Relaxed structures: Fm-3m Mg2Sn(111) on I-42d CuGaS2(101)

6 cells of Mg2Sn(111) on 4 of CuGaS2(101), with [10-1] along [1-3-1]; the film is strained by +4.1% and +1.4% in the plane and −1.1% along its normal. The learned potential PET-MAD placed the film on the substrate, for up to three pairs of terminations. DFT then relaxed up to 6 Å on each side of the interface, with the rest of the substrate held and the rest of the film rigid, and the same atoms of each slab alone.

The interface (40 Cu, 40 Ga, 72 Mg, 80 S and 36 Sn atoms), relaxed in r2SCAN+rVV10:
268
Lattice="7.9583 5.8653 0 -5.3055 11.7306 0 0 0 60.48" pbc="T T F"
S -1.326 5.031 7.681
S 3.98 5.031 7.681
S -3.979 10.896 7.681
S 1.327 10.896 7.681
S 1.266 2.735 8.668
S -1.387 8.601 8.668
S 3.919 8.601 8.668
S 1.266 14.466 8.668
Ga -0.381 6.636 8.807
Ga 4.925 6.636 8.807
Ga -3.033 12.501 8.807
Ga 2.272 12.501 8.807
Ga 2.645 4.394 9.361
Ga -0.008 10.259 9.361
Ga 5.298 10.259 9.361
Ga 2.645 16.124 9.361
S 1.401 6.236 10.089
S 6.707 6.236 10.089
S -1.252 12.102 10.089
S 4.054 12.102 10.089
Cu 0.099 2.175 10.55
Cu -2.554 8.04 10.55
Cu 2.752 8.04 10.55
Cu 0.099 13.906 10.55
S -1.339 3.873 11.191
S 3.967 3.873 11.191
S -3.992 9.738 11.191
S 1.314 9.738 11.191
Cu -0.033 5.646 11.772
Cu 5.272 5.646 11.772
Cu -2.686 11.511 11.772
Cu 2.62 11.511 11.772
S 1.327 1.569 12.384
S -1.326 7.435 12.384
S 3.98 7.435 12.384
S 1.327 13.3 12.384
Ga 2.653 3.332 12.973
Ga 0 9.197 12.973
Ga 5.306 9.197 12.973
Ga 2.653 15.063 12.973
S 1.324 5.098 13.565
S 6.629 5.098 13.565
S -1.329 10.964 13.565
S 3.977 10.964 13.565
Ga 0 0.999 14.156
Ga -2.653 6.865 14.156
Ga 2.653 6.865 14.156
Ga 0 12.73 14.156
S 1.326 8.632 14.75
S 6.632 8.632 14.75
S -1.326 14.497 14.75
S 3.979 14.497 14.75
Cu 0 4.532 15.339
Cu 5.306 4.532 15.339
Cu -2.653 10.397 15.339
Cu 2.653 10.397 15.339
S -1.324 6.298 15.931
S 3.982 6.298 15.931
S -3.977 12.163 15.931
S 1.329 12.163 15.931
Cu 2.653 2.199 16.522
Cu 0 8.064 16.522
Cu 5.306 8.065 16.522
Cu 2.653 13.93 16.522
S 1.326 3.964 17.111
S -1.326 9.83 17.111
S 3.979 9.83 17.111
S 1.326 15.695 17.111
Ga 2.653 5.732 17.705
Ga 0 11.597 17.705
Ga 5.306 11.597 17.705
Ga 2.653 17.462 17.705
S 1.324 7.498 18.297
S 6.629 7.498 18.297
S -1.329 13.363 18.297
S 3.977 13.363 18.297
Ga 0 3.399 18.888
Ga -2.653 9.264 18.888
Ga 2.653 9.264 18.888
Ga 0 15.13 18.888
S -1.326 5.166 19.482
S 3.979 5.166 19.482
S -3.979 11.032 19.482
S 1.326 11.032 19.482
Cu 0 6.931 20.071
Cu 5.306 6.932 20.071
Cu -2.653 12.797 20.071
Cu 2.653 12.797 20.071
S 1.329 2.832 20.662
S -1.324 8.698 20.662
S 3.982 8.698 20.662
S 1.329 14.563 20.662
Cu 2.653 4.599 21.254
Cu 0 10.464 21.254
Cu 5.306 10.464 21.254
Cu 2.653 16.329 21.254
S 1.326 6.364 21.843
S 6.632 6.364 21.843
S -1.326 12.229 21.843
S 3.979 12.229 21.843
Ga 0 2.266 22.437
Ga -2.653 8.131 22.437
Ga 2.653 8.131 22.437
Ga 0 13.997 22.437
S -1.329 4.032 23.028
S 3.977 4.032 23.028
S -3.982 9.897 23.028
S 1.324 9.897 23.028
Ga 0 5.798 23.62
Ga 5.306 5.798 23.62
Ga -2.653 11.664 23.62
Ga 2.653 11.664 23.62
S 1.326 1.701 24.214
S -1.326 7.566 24.214
S 3.979 7.566 24.214
S 1.326 13.431 24.214
Cu 2.653 3.466 24.803
Cu 0 9.331 24.803
Cu 5.306 9.331 24.803
Cu 2.653 15.196 24.803
S 4.037 11.121 25.345
S 1.308 5.215 25.427
S 6.621 5.221 25.412
S -1.309 11.11 25.389
Cu 0.07 1.059 26.028
Cu 2.688 6.946 26.007
Cu -2.61 7.006 26.046
Cu -0.017 12.895 25.999
S 6.666 8.717 26.502
S 1.387 8.767 26.487
S 3.948 2.917 26.571
S -3.962 8.787 26.555
Ga 2.678 10.562 27.073
Ga -0.006 4.611 27.22
Ga 5.297 4.662 27.195
Ga -2.655 10.555 27.158
S 1.471 12.382 27.664
S -1.332 6.36 27.845
S 3.933 6.381 27.844
S -4.021 12.213 27.862
Ga 0.105 8.106 28.245
Ga 5.284 8.209 28.218
Ga 2.614 2.243 28.329
Ga 2.773 14.122 28.416
S 4.04 10.064 28.838
S -1.218 9.899 28.862
Cu -0.188 11.832 28.943
S 1.285 15.853 29.038
S 1.272 3.975 29.051
Cu 2.769 5.603 29.753
Cu -2.414 5.815 29.899
S -1.216 13.496 29.941
S 1.365 7.509 29.998
S 4.113 13.546 30.113
S 6.292 7.824 30.178
Cu 2.903 9.076 30.496
Cu 4.694 3.966 30.556
Cu 6.832 5.624 30.659
Cu -2.367 9.256 30.723
Mg 0.202 3.303 31.429
Cu 5.195 9.522 31.425
Mg 4.514 6.542 31.793
Mg 3.545 11.597 31.773
Mg 0.047 8.177 31.969
Mg 3.33 15.802 32.046
Mg -0.651 13.079 32.235
Sn 3.033 3.883 32.617
Sn -1.419 5.624 32.607
Sn -1.718 10.4 32.903
Sn 7.27 6.503 33.046
Sn 2.898 8.7 33.018
Sn 2.025 13.483 33.151
Mg 1.53 6.026 33.74
Mg -3.328 12.786 33.792
Mg 0.519 15.815 33.822
Mg -3.018 7.847 33.865
Mg 5.713 8.865 33.936
Mg 1.096 10.854 33.878
Mg 3.157 3.713 35.742
Mg -1.326 5.608 35.722
Mg -1.751 10.422 35.799
Mg 7.13 6.496 35.892
Mg 2.731 8.58 35.881
Mg 2.214 13.418 35.932
Sn 1.509 5.928 36.771
Sn -2.912 7.883 36.771
Sn 5.488 8.861 36.771
Sn 1.067 10.816 36.771
Sn -3.354 12.771 36.771
Sn 0.625 15.704 36.771
Mg 0.33 3.328 37.716
Mg 4.309 6.26 37.716
Mg -0.112 8.216 37.716
Mg -4.534 10.171 37.716
Mg 3.867 11.148 37.716
Mg -0.554 13.103 37.716
Mg 1.508 5.923 39.673
Mg -2.913 7.878 39.673
Mg 5.487 8.856 39.673
Mg 1.066 10.811 39.673
Mg -3.356 12.766 39.673
Mg 0.624 15.699 39.673
Sn 0.33 3.321 40.617
Sn 4.309 6.254 40.617
Sn -0.112 8.209 40.617
Sn -4.534 10.164 40.617
Sn 3.867 11.142 40.617
Sn -0.554 13.097 40.617
Mg 3.13 3.654 41.562
Mg -1.291 5.609 41.562
Mg 7.109 6.586 41.562
Mg 2.688 8.541 41.562
Mg -1.733 10.496 41.562
Mg 2.246 13.429 41.562
Mg 0.329 3.316 43.519
Mg 4.308 6.249 43.519
Mg -0.113 8.204 43.519
Mg -4.534 10.159 43.519
Mg 3.866 11.137 43.519
Mg -0.555 13.092 43.519
Sn 3.13 3.647 44.463
Sn -1.291 5.602 44.463
Sn 7.109 6.58 44.463
Sn 2.688 8.535 44.463
Sn -1.733 10.49 44.463
Sn 2.246 13.423 44.463
Mg 1.509 5.935 45.408
Mg -2.913 7.89 45.408
Mg 5.488 8.867 45.408
Mg 1.067 10.822 45.408
Mg -3.355 12.777 45.408
Mg 0.625 15.71 45.408
Mg 3.129 3.642 47.365
Mg -1.292 5.597 47.365
Mg 7.108 6.575 47.365
Mg 2.687 8.53 47.365
Mg -1.734 10.485 47.365
Mg 2.245 13.418 47.365
Sn 1.509 5.928 48.309
Sn -2.912 7.883 48.309
Sn 5.488 8.861 48.309
Sn 1.067 10.816 48.309
Sn -3.354 12.771 48.309
Sn 0.625 15.704 48.309
Mg 0.332 3.328 49.292
Mg 4.311 6.261 49.292
Mg -0.11 8.216 49.292
Mg -4.531 10.171 49.292
Mg 3.869 11.149 49.292
Mg -0.552 13.104 49.292
Mg 1.507 5.929 51.188
Mg -2.915 7.884 51.188
Mg 5.486 8.862 51.188
Mg 1.064 10.817 51.188
Mg -3.357 12.772 51.188
Mg 0.622 15.704 51.188
Sn 0.321 3.318 52.258
Sn 4.3 6.25 52.258
Sn -0.121 8.206 52.258
Sn -4.542 10.161 52.258
Sn 3.858 11.138 52.258
Sn -0.563 13.093 52.258
Mg 3.123 3.655 52.837
Mg -1.298 5.61 52.837
Mg 7.103 6.588 52.837
Mg 2.681 8.543 52.837
Mg -1.74 10.498 52.837
Mg 2.239 13.431 52.837

The strained slab of Fm-3m Mg2Sn(111) alone (72 Mg and 36 Sn atoms), relaxed in r2SCAN+rVV10:
108
Lattice="7.9583 5.8653 0 -5.3055 11.7306 0 0 0 33.6" pbc="T T F"
Mg 0.332 3.292 6.507
Mg 4.309 6.224 6.508
Mg -0.111 8.179 6.509
Mg -4.533 10.134 6.507
Mg 3.867 11.111 6.507
Mg -0.554 13.067 6.508
Sn 3.131 3.625 7.081
Sn -1.292 5.579 7.08
Sn 7.109 6.556 7.08
Sn 2.689 8.513 7.08
Sn -1.733 10.467 7.08
Sn 2.246 13.399 7.08
Mg 1.511 5.903 8.149
Mg -2.911 7.857 8.149
Mg 5.49 8.835 8.149
Mg 1.069 10.79 8.149
Mg -3.354 12.745 8.149
Mg 0.626 15.678 8.149
Mg 3.132 3.619 10.041
Mg -1.289 5.574 10.041
Mg 7.111 6.552 10.04
Mg 2.69 8.507 10.04
Mg -1.731 10.462 10.041
Mg 2.248 13.395 10.041
Sn 1.51 5.909 11.028
Sn -2.912 7.864 11.028
Sn 5.489 8.841 11.028
Sn 1.067 10.796 11.028
Sn -3.354 12.752 11.028
Sn 0.625 15.684 11.028
Mg 0.33 3.308 11.972
Mg 4.31 6.241 11.972
Mg -0.112 8.196 11.972
Mg -4.533 10.151 11.972
Mg 3.867 11.129 11.972
Mg -0.554 13.084 11.972
Mg 1.509 5.904 13.929
Mg -2.913 7.859 13.929
Mg 5.488 8.836 13.929
Mg 1.066 10.791 13.929
Mg -3.355 12.747 13.929
Mg 0.624 15.679 13.929
Sn 0.331 3.302 14.873
Sn 4.31 6.235 14.873
Sn -0.111 8.19 14.873
Sn -4.533 10.145 14.873
Sn 3.868 11.122 14.873
Sn -0.554 13.077 14.873
Mg 3.131 3.634 15.818
Mg -1.291 5.589 15.818
Mg 7.11 6.567 15.818
Mg 2.688 8.522 15.818
Mg -1.733 10.477 15.818
Mg 2.246 13.41 15.818
Mg 0.33 3.297 17.775
Mg 4.309 6.23 17.775
Mg -0.113 8.185 17.775
Mg -4.534 10.14 17.775
Mg 3.867 11.117 17.775
Mg -0.555 13.072 17.775
Sn 3.131 3.628 18.719
Sn -1.29 5.583 18.719
Sn 7.11 6.561 18.719
Sn 2.689 8.516 18.719
Sn -1.733 10.471 18.719
Sn 2.247 13.403 18.719
Mg 1.509 5.915 19.664
Mg -2.912 7.87 19.664
Mg 5.489 8.848 19.664
Mg 1.067 10.803 19.664
Mg -3.354 12.758 19.664
Mg 0.625 15.691 19.664
Mg 3.13 3.623 21.621
Mg -1.292 5.578 21.621
Mg 7.109 6.556 21.621
Mg 2.688 8.511 21.621
Mg -1.734 10.466 21.621
Mg 2.245 13.398 21.621
Sn 1.51 5.909 22.565
Sn -2.912 7.864 22.565
Sn 5.489 8.841 22.565
Sn 1.067 10.796 22.565
Sn -3.354 12.752 22.565
Sn 0.625 15.684 22.565
Mg 0.333 3.309 23.549
Mg 4.312 6.242 23.549
Mg -0.109 8.197 23.549
Mg -4.53 10.152 23.549
Mg 3.87 11.129 23.549
Mg -0.551 13.084 23.549
Mg 1.507 5.91 25.445
Mg -2.914 7.865 25.445
Mg 5.486 8.842 25.445
Mg 1.065 10.797 25.445
Mg -3.356 12.752 25.445
Mg 0.623 15.685 25.445
Sn 0.322 3.298 26.514
Sn 4.301 6.231 26.514
Sn -0.12 8.186 26.514
Sn -4.542 10.141 26.514
Sn 3.859 11.119 26.514
Sn -0.563 13.074 26.514
Mg 3.124 3.636 27.093
Mg -1.297 5.591 27.093
Mg 7.103 6.568 27.093
Mg 2.682 8.523 27.093
Mg -1.739 10.479 27.093
Mg 2.24 13.411 27.093

The interface (40 Cu, 40 Ga, 72 Mg, 80 S and 36 Sn atoms), relaxed in r2SCAN+rVV10:
268
Lattice="7.9583 5.8653 0 -5.3055 11.7306 0 0 0 60.48" pbc="T T F"
S 1.006 7.428 7.563
S 6.312 7.428 7.563
S -1.647 13.293 7.563
S 3.659 13.293 7.563
Cu -0.073 0.267 8.117
Cu -2.726 6.132 8.117
Cu 2.58 6.132 8.117
Cu -0.073 11.998 8.117
Cu -0.305 2.854 8.769
Cu -2.958 8.719 8.769
Cu 2.348 8.719 8.769
Cu -0.305 14.585 8.769
S -1.231 4.95 9.069
S 4.074 4.95 9.069
S -3.884 10.815 9.069
S 1.422 10.816 9.069
Ga 0.085 6.821 9.52
Ga 5.391 6.821 9.52
Ga -2.568 12.686 9.52
Ga 2.738 12.686 9.52
S 1.361 2.685 10.226
S -1.292 8.55 10.226
S 4.013 8.55 10.226
S 1.361 14.416 10.226
Ga 2.645 4.486 10.815
Ga -0.008 10.351 10.815
Ga 5.298 10.351 10.815
Ga 2.645 16.216 10.815
S 1.318 6.245 11.399
S 6.624 6.245 11.399
S -1.335 12.111 11.399
S 3.971 12.111 11.399
Cu 0.001 2.138 11.977
Cu -2.652 8.004 11.977
Cu 2.653 8.004 11.977
Cu 0.001 13.869 11.977
S -1.324 3.899 12.576
S 3.982 3.899 12.576
S -3.977 9.764 12.576
S 1.329 9.764 12.576
Cu 0 5.665 13.168
Cu 5.306 5.665 13.168
Cu -2.653 11.53 13.168
Cu 2.653 11.53 13.168
S 1.326 1.565 13.757
S -1.326 7.43 13.757
S 3.979 7.43 13.757
S 1.326 13.295 13.757
Ga 2.653 3.332 14.35
Ga 0 9.197 14.35
Ga 5.306 9.197 14.35
Ga 2.653 15.063 14.35
S 1.324 5.098 14.942
S 6.629 5.098 14.942
S -1.329 10.964 14.942
S 3.977 10.964 14.942
Ga 0 0.999 15.533
Ga -2.653 6.865 15.533
Ga 2.653 6.865 15.533
Ga 0 12.73 15.533
S 1.326 8.632 16.127
S 6.632 8.632 16.127
S -1.326 14.497 16.127
S 3.979 14.497 16.127
Cu 0 4.532 16.716
Cu 5.306 4.532 16.716
Cu -2.653 10.397 16.716
Cu 2.653 10.397 16.716
S -1.324 6.298 17.308
S 3.982 6.298 17.308
S -3.977 12.163 17.308
S 1.329 12.163 17.308
Cu 2.653 2.199 17.899
Cu 0 8.064 17.899
Cu 5.306 8.065 17.899
Cu 2.653 13.93 17.899
S 1.326 3.964 18.489
S -1.326 9.83 18.489
S 3.979 9.83 18.489
S 1.326 15.695 18.489
Ga 2.653 5.732 19.082
Ga 0 11.597 19.082
Ga 5.306 11.597 19.082
Ga 2.653 17.462 19.082
S 1.324 7.498 19.674
S 6.629 7.498 19.674
S -1.329 13.363 19.674
S 3.977 13.363 19.674
Ga 0 3.399 20.265
Ga -2.653 9.264 20.265
Ga 2.653 9.264 20.265
Ga 0 15.13 20.265
S -1.326 5.166 20.859
S 3.979 5.166 20.859
S -3.979 11.032 20.859
S 1.326 11.032 20.859
Cu 0 6.931 21.448
Cu 5.306 6.932 21.448
Cu -2.653 12.797 21.448
Cu 2.653 12.797 21.448
S 1.329 2.832 22.04
S -1.324 8.698 22.04
S 3.982 8.698 22.04
S 1.329 14.563 22.04
Cu 2.653 4.599 22.631
Cu 0 10.464 22.631
Cu 5.306 10.464 22.631
Cu 2.653 16.329 22.631
S 1.326 6.364 23.221
S 6.632 6.364 23.221
S -1.326 12.229 23.221
S 3.979 12.229 23.221
Ga 0 2.266 23.814
Ga -2.653 8.131 23.814
Ga 2.653 8.131 23.814
Ga 0 13.997 23.814
S -1.329 4.032 24.406
S 3.977 4.032 24.406
S -3.982 9.897 24.406
S 1.324 9.897 24.406
Ga 0.028 5.776 24.99
Ga 5.306 5.797 24.993
Ga -2.654 11.678 24.99
Ga 2.653 11.665 24.982
S 1.325 1.702 25.596
S -1.262 7.561 25.561
S 3.975 7.556 25.596
S 1.319 13.434 25.593
Cu 0.05 9.325 26.247
Cu 5.303 9.307 26.164
Cu 2.66 15.19 26.233
Cu 2.704 3.425 26.27
S -1.265 11.142 26.704
S 4.005 11.097 26.721
S 1.36 5.248 26.764
S 6.595 5.222 26.788
Cu -2.48 6.854 27.35
Cu -0.012 1.144 27.378
Cu 2.673 7.014 27.402
Cu -0.024 12.948 27.426
S -3.687 8.74 27.753
S -1.313 2.951 27.921
S 1.321 8.713 28.052
S -1.442 14.567 28.177
Ga 2.635 10.524 28.445
Ga -0.026 4.728 28.491
Ga -2.587 10.63 28.493
Ga 5.205 4.637 28.554
Ga 2.356 14.2 28.741
S 4.068 6.511 29.148
S -4.053 12.208 29.141
S 1.363 12.283 29.148
S -1.263 6.531 29.254
Ga 5.688 8.161 29.972
Ga 2.471 2.152 30.119
Ga 0.206 8.216 30.113
S -1.074 10.194 30.093
S 1.541 15.773 30.056
S 4.032 10.064 30.182
S 1.307 4.179 30.265
Mg 3.198 5.616 31.271
Mg -2.665 6.155 31.306
Mg -2.002 11.18 32.109
Mg 1.732 14.396 32.138
Mg 6.842 7.389 32.229
Mg 2.633 9.75 32.188
Mg 0.34 4.423 32.647
Sn 1.209 7.263 32.61
Sn 1.775 1.805 32.867
Sn -3.318 8.665 32.883
Sn 5.419 4.988 33.089
Sn 0.78 11.803 33.078
Sn 5.503 9.889 33.329
Mg -4.9 10.98 33.823
Mg 4.056 7.4 33.934
Mg -0.498 9.205 33.923
Mg -0.884 14.112 33.931
Mg 3.57 12.13 34.025
Mg 1.077 6.925 35.813
Mg -3.296 8.834 35.808
Mg 1.596 2.076 35.852
Mg 5.54 4.977 35.921
Mg 0.694 11.82 35.922
Mg 5.13 9.871 36.122
Sn -0.05 4.333 36.859
Sn 3.929 7.265 36.859
Sn -0.492 9.22 36.859
Sn -4.914 11.175 36.859
Sn 3.487 12.153 36.859
Sn -0.934 14.108 36.859
Mg 2.75 4.665 37.803
Mg -1.672 6.62 37.803
Mg 6.729 7.598 37.803
Mg 2.308 9.553 37.803
Mg -2.114 11.508 37.803
Mg 1.865 14.44 37.803
Mg -0.051 4.328 39.761
Mg 3.928 7.26 39.761
Mg -0.493 9.215 39.761
Mg -4.915 11.17 39.761
Mg 3.486 12.148 39.761
Mg -0.936 14.103 39.761
Sn 2.75 4.659 40.705
Sn -1.671 6.614 40.705
Sn 6.729 7.591 40.705
Sn 2.308 9.546 40.705
Sn -2.113 11.501 40.705
Sn 1.866 14.434 40.705
Mg 1.571 2.058 41.649
Mg 5.55 4.991 41.649
Mg 1.129 6.946 41.649
Mg -3.293 8.901 41.649
Mg 5.108 9.878 41.649
Mg 0.686 11.834 41.649
Mg 2.749 4.653 43.606
Mg -1.672 6.608 43.606
Mg 6.728 7.586 43.606
Mg 2.307 9.541 43.606
Mg -2.115 11.496 43.606
Mg 1.865 14.429 43.606
Sn 1.571 2.052 44.551
Sn 5.55 4.984 44.551
Sn 1.129 6.939 44.551
Sn -3.292 8.894 44.551
Sn 5.108 9.872 44.551
Sn 0.687 11.827 44.551
Mg -0.05 4.339 45.495
Mg 3.929 7.272 45.495
Mg -0.493 9.227 45.495
Mg -4.914 11.182 45.495
Mg 3.487 12.159 45.495
Mg -0.935 14.114 45.495
Mg 1.57 2.047 47.452
Mg 5.549 4.979 47.452
Mg 1.128 6.934 47.452
Mg -3.294 8.889 47.452
Mg 5.107 9.867 47.452
Mg 0.686 11.822 47.452
Sn -0.05 4.333 48.396
Sn 3.929 7.265 48.396
Sn -0.492 9.22 48.396
Sn -4.914 11.175 48.396
Sn 3.487 12.153 48.396
Sn -0.934 14.108 48.396
Mg 2.752 4.665 49.38
Mg -1.669 6.621 49.38
Mg 6.731 7.598 49.38
Mg 2.31 9.553 49.38
Mg -2.111 11.508 49.38
Mg 1.868 14.441 49.38
Mg -0.053 4.333 51.276
Mg 3.926 7.266 51.276
Mg -0.495 9.221 51.276
Mg -4.916 11.176 51.276
Mg 3.484 12.154 51.276
Mg -0.937 14.109 51.276
Sn 2.741 4.655 52.345
Sn -1.68 6.61 52.345
Sn 6.72 7.588 52.345
Sn 2.299 9.543 52.345
Sn -2.122 11.498 52.345
Sn 1.857 14.431 52.345
Mg 1.564 2.059 52.924
Mg 5.543 4.992 52.924
Mg 1.122 6.947 52.924
Mg -3.299 8.902 52.924
Mg 5.101 9.88 52.924
Mg 0.68 11.835 52.924
